Relaxed crystal structures

Mg4Sb2O9 (P-3c1), relaxed in r2SCAN:
{"group": "P-3c1", "cell": {"a": 5.169, "c": 13.962}, "sites": [["Mg", "4d", "1/3", "2/3", 0.0175], ["Mg", "4d", "1/3", "2/3", 0.3131], ["Sb", "4c", 0, 0, 0.1441], ["O", "6f", 0.2864, 0, 0.25], ["O", "12g", 0.0288, 0.3525, 0.9144]]}

Mg2GaPN4 (Pmn21), relaxed in r2SCAN:
{"group": "Pmn2_1", "cell": {"a": 6.144, "b": 5.633, "c": 5.075}, "sites": [["Mg", "4b", 0.2479, 0.171, 0], ["Ga", "2a", 0, 0.3542, 0.4933], ["P", "2a", 0, 0.6644, 0.9904], ["N", "2a", 0, 0.3924, 0.1112], ["N", "2a", 0, 0.6553, 0.667], ["N", "4b", 0.2226, 0.8126, 0.089]]}

Mg2GaPN4 (Pc), relaxed in r2SCAN:
{"group": "Pn", "cell": {"a": 6.463, "b": 5.378, "c": 5.068, "beta": 89.83}, "sites": [["Mg", "2a", 0.76, 0.1723, 0], ["Mg", "2a", 0.5058, 0.6556, 0.0019], ["Ga", "2a", 0.2545, 0.1782, -0.0062], ["P", "2a", 0.0064, 0.6796, -0.0095], ["N", "2a", 0.0181, 0.3844, 0.0874], ["N", "2a", 0.9955, 0.695, 0.6657], ["N", "2a", 0.2186, 0.8294, 0.0899], ["N", "2a", 0.794, 0.8065, 0.1128]]}
